Relaxed structures: Fd-3m ZrW2(111) on P63/mmc Ti(0001)

4 cells of ZrW2(111) on 13 of Ti(0001), with [01-1] along [7-5-20]; the film is strained by −1.8% and −1.8% in the plane and +1.3% along its normal. The learned potential PET-MAD placed the film on the substrate, for up to three pairs of terminations. DFT then relaxed up to 6 Å on each side of the interface, with the rest of the substrate held and the rest of the film rigid, and the same atoms of each slab alone.

The interface (65 Ti, 48 W and 24 Zr atoms), relaxed in r2SCAN+rVV10:
137
Lattice="-2.93 10.1498 0 -7.325 -7.6124 0 0 0 36" pbc="T T F"
Ti -7.334 -4.228 6.538
Ti -4.404 -4.228 6.538
Ti -8.799 -1.69 6.538
Ti -5.869 -1.69 6.538
Ti -2.939 -1.69 6.538
Ti -7.334 0.847 6.538
Ti -4.404 0.847 6.538
Ti -1.474 0.847 6.538
Ti -8.799 3.385 6.538
Ti -5.869 3.385 6.538
Ti -2.939 3.385 6.538
Ti -4.404 5.922 6.538
Ti -2.939 8.46 6.538
Ti -7.325 -5.922 8.71
Ti -5.86 -3.384 8.71
Ti -7.325 -0.847 8.71
Ti -4.395 -0.847 8.71
Ti -1.465 -0.847 8.71
Ti -8.79 1.691 8.71
Ti -5.86 1.691 8.71
Ti -2.93 1.691 8.71
Ti -7.325 4.228 8.71
Ti -4.395 4.228 8.71
Ti -1.465 4.228 8.71
Ti -5.86 6.765 8.71
Ti -2.93 6.765 8.71
Ti -7.325 -4.229 11.069
Ti -4.395 -4.229 11.069
Ti -8.79 -1.692 11.069
Ti -5.86 -1.692 11.069
Ti -2.93 -1.692 11.069
Ti -7.325 0.846 11.069
Ti -4.395 0.846 11.069
Ti -1.465 0.846 11.069
Ti -8.79 3.383 11.069
Ti -5.86 3.383 11.069
Ti -2.93 3.383 11.069
Ti -4.395 5.921 11.069
Ti -2.93 8.458 11.069
Ti -5.742 -3.42 13.173
Ti -8.79 1.629 13.227
Ti -2.928 1.787 13.208
Ti -1.415 4.338 13.212
Ti -1.623 -0.837 13.3
Ti -5.875 1.717 13.325
Ti -7.4 4.177 13.258
Ti -2.938 6.748 13.336
Ti -5.866 6.804 13.445
Ti -7.384 -6.224 13.489
Ti -4.393 -0.796 13.472
Ti -7.32 -0.721 13.517
Ti -4.473 4.236 13.499
Ti -7.056 -4.394 15.23
Ti -6.172 -2.301 15.534
Ti -5.655 0.291 15.641
Ti -2.673 0.873 15.577
Ti -7.781 2.271 15.594
Ti -2.29 3.967 15.617
Ti -7.107 5.34 15.612
Ti -4.255 6.012 15.586
Ti -3.382 8.851 15.62
Ti -3.369 -1.964 16.391
Ti -8.594 -0.707 16.412
Ti -4.959 3.119 16.417
Ti -7.144 -6.181 16.653
W -5.314 -3.906 17.887
W -7.856 -3.278 17.891
W -2.354 2.424 17.94
W -6.027 -1.341 18.004
W -1.629 -0.18 17.966
W -4.181 0.532 17.958
W -6.734 1.177 17.973
W -9.304 1.723 17.975
W -7.478 3.714 17.971
W -3.083 4.954 17.962
W -5.687 5.617 17.959
W -3.822 7.471 17.96
Zr -7.127 -5.858 19.637
Zr -3.461 -2.028 19.622
Zr -8.583 -0.772 19.626
Zr -4.92 3.062 19.617
W -6.394 -2.894 20.176
W -2.731 0.934 20.194
W -7.851 2.196 20.21
W -4.196 6.001 20.199
Zr -5.654 0.085 20.74
Zr -1.985 3.889 20.721
Zr -7.13 5.166 20.723
Zr -3.461 8.958 20.744
W -6.758 -4.36 22.41
W -4.929 -2.453 22.411
W -7.487 -1.821 22.414
W -3.096 -0.551 22.418
W -8.221 0.716 22.42
W -1.266 1.354 22.413
W -3.826 1.992 22.416
W -6.389 2.629 22.42
W -8.953 3.257 22.418
W -4.559 4.524 22.418
W -2.728 6.426 22.416
W -5.294 7.062 22.416
Zr -5.661 0.083 24.087
Zr -1.998 3.889 24.087
Zr -7.125 5.158 24.087
Zr -3.463 8.964 24.087
W -7.124 -5.838 24.65
W -3.461 -2.031 24.65
W -8.589 -0.763 24.65
W -4.926 3.044 24.65
Zr -6.391 -2.876 25.197
Zr -2.729 0.93 25.197
Zr -7.856 2.199 25.197
Zr -4.194 6.005 25.197
W -5.662 -5.412 26.875
W -3.826 -3.504 26.879
W -1.999 -1.606 26.875
W -4.555 -0.974 26.875
W -7.127 -0.337 26.875
W -0.163 0.302 26.879
W -5.291 1.571 26.879
W -0.892 2.832 26.875
W -3.464 3.469 26.875
W -6.02 4.101 26.875
W -1.628 5.377 26.879
W -2.358 7.907 26.875
Zr -6.386 -2.866 28.5
Zr -2.723 0.94 28.5
Zr -7.851 2.209 28.5
Zr -4.188 6.015 28.5
W -5.654 0.09 29.01
W -1.992 3.896 29.01
W -7.119 5.165 29.01
W -3.457 8.971 29.01
Zr -7.12 -5.826 29.5
Zr -3.458 -2.02 29.5
Zr -8.585 -0.751 29.5
Zr -4.923 3.055 29.5

The strained slab of Fd-3m ZrW2(111) alone (48 W and 24 Zr atoms), relaxed in r2SCAN+rVV10:
72
Lattice="-2.93 10.1498 0 -7.325 -7.6124 0 0 0 25.6" pbc="T T F"
W -5.276 -3.94 7.033
W -7.901 -3.293 7.032
W -1.614 -0.134 7.033
W -4.239 0.513 7.032
W -6.741 1.135 7.033
W -9.366 1.782 7.032
W -3.079 4.941 7.033
W -5.704 5.588 7.032
W -6.036 -1.37 7.079
W -2.374 2.436 7.079
W -7.501 3.705 7.079
W -3.839 7.511 7.079
Zr -7.138 -5.832 8.56
Zr -3.476 -2.026 8.56
Zr -8.603 -0.757 8.56
Zr -4.941 3.049 8.56
W -6.409 -2.883 9.21
W -2.746 0.923 9.21
W -7.873 2.192 9.21
W -4.211 5.998 9.21
Zr -5.671 0.096 9.73
Zr -2.009 3.903 9.73
Zr -7.136 5.171 9.73
Zr -3.474 8.977 9.73
W -6.773 -4.355 11.421
W -4.937 -2.446 11.42
W -7.506 -1.81 11.421
W -3.11 -0.549 11.421
W -8.238 0.72 11.421
W -1.275 1.36 11.42
W -3.844 1.996 11.421
W -6.402 2.629 11.42
W -8.971 3.264 11.421
W -4.575 4.526 11.421
W -2.74 6.435 11.42
W -5.309 7.071 11.421
Zr -5.674 0.089 13.1
Zr -2.011 3.895 13.1
Zr -7.139 5.164 13.1
Zr -3.476 8.97 13.1
W -7.137 -5.832 13.663
W -3.475 -2.026 13.663
W -8.602 -0.757 13.663
W -4.94 3.049 13.663
Zr -6.404 -2.871 14.21
Zr -2.742 0.936 14.21
Zr -7.87 2.204 14.21
Zr -4.207 6.011 14.21
W -5.675 -5.406 15.888
W -3.839 -3.499 15.893
W -2.013 -1.6 15.888
W -4.568 -0.969 15.888
W -7.14 -0.331 15.888
W -0.177 0.307 15.893
W -5.304 1.576 15.893
W -0.906 2.838 15.888
W -3.478 3.475 15.888
W -6.033 4.106 15.888
W -1.642 5.382 15.893
W -2.371 7.913 15.888
Zr -6.399 -2.861 17.513
Zr -2.737 0.945 17.513
Zr -7.864 2.214 17.513
Zr -4.202 6.02 17.513
W -5.667 0.096 18.023
W -2.005 3.902 18.023
W -7.132 5.171 18.023
W -3.47 8.977 18.023
Zr -7.133 -5.82 18.513
Zr -3.471 -2.014 18.513
Zr -8.598 -0.745 18.513
Zr -4.936 3.061 18.513
